Relaxed point defects in SnSiO4 (I41/amd)

Each is one defect in a periodic cell, named by the atoms that it adds and removes. Nearby atoms may have rearranged, and its site needn't be the most stable one. Unless it was free, the lattice is the bulk crystal's, which may come from another functional.

O in place of one Si atom (O65Si15Sn16, charge +2, atomic moments summing to 1.7 μB), loosely relaxed in r2SCAN:
96
Lattice="6.4691 -6.4691 6.0644 6.4691 6.4691 6.0644 -6.4691 -6.4691 6.0644" pbc="T T T"
O -1.207 -1.599 2.682
O 1.194 -1.596 2.673
Si -0.002 -1.575 3.781
Sn 3.311 1.623 3.783
O 3.225 -2.822 4.216
O 3.23 -0.405 4.207
O 0.038 -0.354 4.848
O -0.009 -2.788 4.876
Sn 0.004 -4.842 5.307
Si 3.236 -1.616 5.307
O 2.031 1.62 5.63
O -2.036 -4.88 5.741
O 2.061 -4.867 5.738
O -4.453 -4.832 5.722
O 4.437 1.61 5.715
O 4.493 -4.8 5.757
O 2.029 -1.617 6.396
O 4.448 -1.623 6.403
Si -3.248 -4.847 6.823
Si 3.275 -4.85 6.834
Sn 0.004 -1.636 6.807
Sn 6.476 -1.536 6.835
Si 3.213 1.613 6.794
Sn 6.465 4.699 6.84
O 6.475 -6.229 6.861
O -0.001 -6.086 7.244
O 0.002 -3.674 7.208
O 6.46 0.416 7.262
O 6.468 2.762 7.251
O 6.772 -3.786 7.384
O 3.27 -6.057 7.931
O -3.308 -6.035 7.95
O 3.248 -3.652 7.934
O -3.215 -3.644 7.922
O 3.201 0.407 7.89
O 3.205 2.818 7.889
Sn -3.24 -8.084 8.343
Sn 3.227 -8.092 8.339
Si -0.01 -4.868 8.309
Sn 3.235 -1.625 8.335
O 6.71 -4.685 8.351
Si 6.457 1.593 8.374
O -1.204 -1.676 8.736
O 1.21 -1.688 8.74
O 5.287 -1.689 8.728
O -1.211 -8.131 8.796
O 1.2 -8.13 8.793
O 7.679 -1.597 8.758
O -1.19 -4.858 9.423
O 1.166 -4.853 9.425
O 7.582 -4.51 9.369
O 5.242 1.619 9.439
O 7.655 1.619 9.466
O 5.138 -4.757 9.744
Si 0.001 -1.666 9.823
Sn 3.234 1.612 9.846
Si -0.004 -8.112 9.887
Sn 3.119 -4.862 9.855
Si 6.475 -1.621 9.857
Sn 9.684 1.621 9.867
O 3.251 -9.302 10.273
O 3.2 -6.887 10.28
O 3.22 -2.828 10.291
O 9.691 -2.821 10.27
O 3.241 -0.418 10.257
O 9.734 -0.405 10.289
O 0.001 -0.375 10.794
O 6.443 -0.4 10.931
O -0.002 -6.885 10.96
O -0.006 -2.832 10.966
O 6.482 -2.803 10.981
O 0.005 -9.286 11.071
Sn 0.004 -11.34 11.254
Si 3.234 -8.093 11.369
Sn -0.014 -4.867 11.369
Si 3.234 -1.615 11.372
Si 9.701 -1.618 11.374
Sn 6.447 -4.839 11.46
O 2.015 -4.866 11.782
O 4.453 -4.855 11.896
O 2.03 -8.101 12.476
O 4.446 -8.065 12.455
O 10.911 -1.661 12.457
O 2.019 -1.63 12.451
O 4.43 -1.599 12.49
O 8.496 -1.593 12.477
Si 3.194 -4.85 12.912
Sn 6.465 -1.623 12.893
O 6.495 -6.076 13.325
O 6.499 -3.655 13.306
O 3.197 -6.055 14.004
O 3.172 -3.64 13.995
Sn 3.241 -8.083 14.404
Si 6.465 -4.858 14.398
O 5.248 -4.807 15.48
O 7.672 -4.81 15.491

Si in place of one O atom (O63Si17Sn16, charge -2), loosely relaxed in r2SCAN:
96
Lattice="6.4691 -6.4691 6.0644 6.4691 6.4691 6.0644 -6.4691 -6.4691 6.0644" pbc="T T T"
O 1.163 -1.557 2.687
O -1.31 -1.599 2.836
Si -0.021 -1.594 3.791
Sn 3.226 1.632 3.795
O 3.077 -2.695 4.072
O 3.274 -0.34 4.243
O 0.036 -2.83 4.868
O 0.026 -0.414 4.919
Sn 0.063 -4.86 5.346
Si 3.254 -1.604 5.267
O 4.211 -4.236 5.54
O -1.95 -4.86 5.744
O -4.333 -4.847 5.677
O 2.031 -5.034 5.79
O 2.042 1.648 5.765
O 4.461 1.63 5.762
O 2.065 -1.663 6.363
O 4.467 -1.585 6.364
Sn 6.529 4.74 6.739
Si 3.386 -4.965 6.807
Si -3.18 -4.855 6.809
Sn 0.036 -1.665 6.778
Sn 6.49 -1.575 6.804
Si 3.249 1.591 6.849
Si 5.558 -6.015 6.953
O 0.009 -3.708 7.209
O 6.48 0.419 7.228
O -0.051 -6.119 7.343
O 6.52 2.792 7.267
O 6.636 -3.402 7.521
O -3.237 -6.066 7.899
O -3.229 -3.653 7.902
O 3.224 0.353 7.903
O 2.926 -6.1 8.031
O 3.322 -3.74 7.956
O 3.228 2.758 7.986
Sn -3.269 -8.089 8.318
Sn 3.201 -8.127 8.343
Sn 3.278 -1.69 8.29
Si -0.015 -4.87 8.354
Si 6.442 -4.683 8.449
Si 6.484 1.594 8.358
O 1.258 -1.874 8.638
O 1.181 -8.164 8.745
O -1.174 -1.74 8.707
O -1.233 -8.135 8.789
O 5.277 -1.528 8.771
O 7.738 -1.411 8.859
O -1.237 -4.814 9.431
O 5.267 1.61 9.417
O 7.681 -4.879 9.502
O 1.153 -4.785 9.486
O 7.681 1.597 9.458
O 5.271 -4.717 9.623
Si 0.078 -1.706 9.745
Si -0.005 -8.082 9.847
Sn 3.203 -4.873 9.844
Si 6.485 -1.559 9.865
Sn 3.261 1.607 9.873
Sn 9.703 1.669 9.894
O 9.646 -2.815 10.226
O 3.207 -9.291 10.31
O 3.189 -6.86 10.349
O 3.253 -2.845 10.283
O 3.263 -0.427 10.265
O 9.883 -0.401 10.367
O 0.302 -0.407 10.574
O 0.009 -6.848 10.908
O -0.004 -2.835 10.942
O 6.499 -2.787 10.928
O 0.081 -9.232 10.988
O 6.399 -0.383 10.986
Sn 0.065 -11.303 11.166
Si 3.243 -8.083 11.394
Sn 0.003 -4.855 11.37
Sn 6.47 -4.837 11.398
Si 9.664 -1.658 11.38
Si 3.282 -1.631 11.351
O 2.033 -4.86 11.813
O 4.462 -4.913 11.892
O 8.423 -1.609 12.423
O 2.059 -8.051 12.517
O 4.47 -8.102 12.456
O 10.772 -1.948 12.51
O 2.104 -1.677 12.463
O 4.47 -1.636 12.462
Si 3.232 -4.883 12.92
Sn 6.458 -1.624 12.885
O 6.549 -6.12 13.349
O 6.467 -3.674 13.255
O 3.233 -6.07 14.038
O 3.2 -3.662 13.982
Sn 3.256 -8.09 14.422
Si 6.49 -4.868 14.362
O 5.266 -4.813 15.414
O 7.707 -4.721 15.432

Si in place of one O atom (O63Si17Sn16, charge -1, atomic moments summing to 0.5 μB), loosely relaxed in r2SCAN:
96
Lattice="6.4691 -6.4691 6.0644 6.4691 6.4691 6.0644 -6.4691 -6.4691 6.0644" pbc="T T T"
O 1.219 -1.637 2.734
O -1.276 -1.605 2.805
Si -0.009 -1.59 3.788
Sn 3.233 1.627 3.806
O 3.216 -2.779 4.163
O 3.282 -0.377 4.219
O -0.001 -2.809 4.883
O 0.012 -0.389 4.894
Sn -0.038 -4.837 5.309
Si 3.255 -1.605 5.285
O -1.996 -4.865 5.739
O -4.342 -4.817 5.666
O 4.219 -4.623 5.661
O 1.88 -4.882 5.796
O 2.039 1.633 5.781
O 4.454 1.616 5.751
O 2.043 -1.625 6.349
O 4.451 -1.622 6.397
Sn 6.581 4.646 6.718
Si -3.211 -4.852 6.819
Si 3.12 -4.826 6.822
Sn 0.014 -1.657 6.773
Sn 6.483 -1.586 6.807
Si 3.252 1.602 6.848
Si 5.825 -6.082 7.028
O -0.062 -3.686 7.233
O 6.461 0.391 7.231
O 6.505 2.739 7.242
O -0.052 -6.107 7.318
O 6.616 -3.423 7.482
O -3.255 -6.063 7.907
O 3.181 -6.064 7.903
O -3.238 -3.651 7.909
O 3.237 0.382 7.921
O 3.226 -3.667 7.96
O 3.253 2.782 7.967
Sn -3.236 -8.095 8.346
Sn 3.24 -8.114 8.316
Si -0.024 -4.872 8.343
Sn 3.26 -1.633 8.326
Si 6.494 1.564 8.356
Si 6.454 -4.629 8.501
O 1.233 -1.841 8.627
O -1.205 -1.72 8.719
O -1.206 -8.132 8.768
O 1.213 -8.119 8.751
O 5.263 -1.552 8.792
O 7.719 -1.449 8.823
O 1.19 -4.855 9.435
O 5.277 1.616 9.427
O 7.691 1.604 9.44
O -1.221 -4.84 9.45
O 7.686 -4.835 9.542
O 5.255 -4.645 9.618
Si 0.056 -1.71 9.741
Si 0.01 -8.094 9.841
Sn 3.219 -4.842 9.887
Si 6.488 -1.558 9.866
Sn 3.262 1.627 9.866
Sn 9.704 1.626 9.879
O 9.653 -2.821 10.241
O 3.22 -9.276 10.287
O 3.196 -6.851 10.278
O 3.237 -2.826 10.286
O 3.245 -0.412 10.272
O 9.792 -0.402 10.343
O 0.275 -0.426 10.596
O 0.001 -6.88 10.925
O 0.026 -2.871 10.916
O 6.526 -2.774 10.949
O 0.035 -9.261 10.969
O 6.433 -0.368 10.966
Sn 0.094 -11.321 11.166
Si 3.239 -8.061 11.364
Sn -0.006 -4.895 11.352
Sn 6.47 -4.827 11.421
Si 3.302 -1.619 11.359
Si 9.67 -1.65 11.375
O 2.023 -4.862 11.81
O 4.443 -4.897 11.875
O 4.45 -8.067 12.446
O 2.047 -8.043 12.477
O 10.823 -1.858 12.477
O 2.142 -1.706 12.483
O 4.495 -1.615 12.455
O 8.455 -1.598 12.455
Si 3.223 -4.874 12.923
Sn 6.476 -1.609 12.877
O 6.51 -6.107 13.341
O 6.455 -3.661 13.274
O 3.232 -6.069 14.027
O 3.221 -3.661 13.998
Sn 3.237 -8.093 14.407
Si 6.474 -4.866 14.365
O 7.706 -4.732 15.42
O 5.271 -4.819 15.453
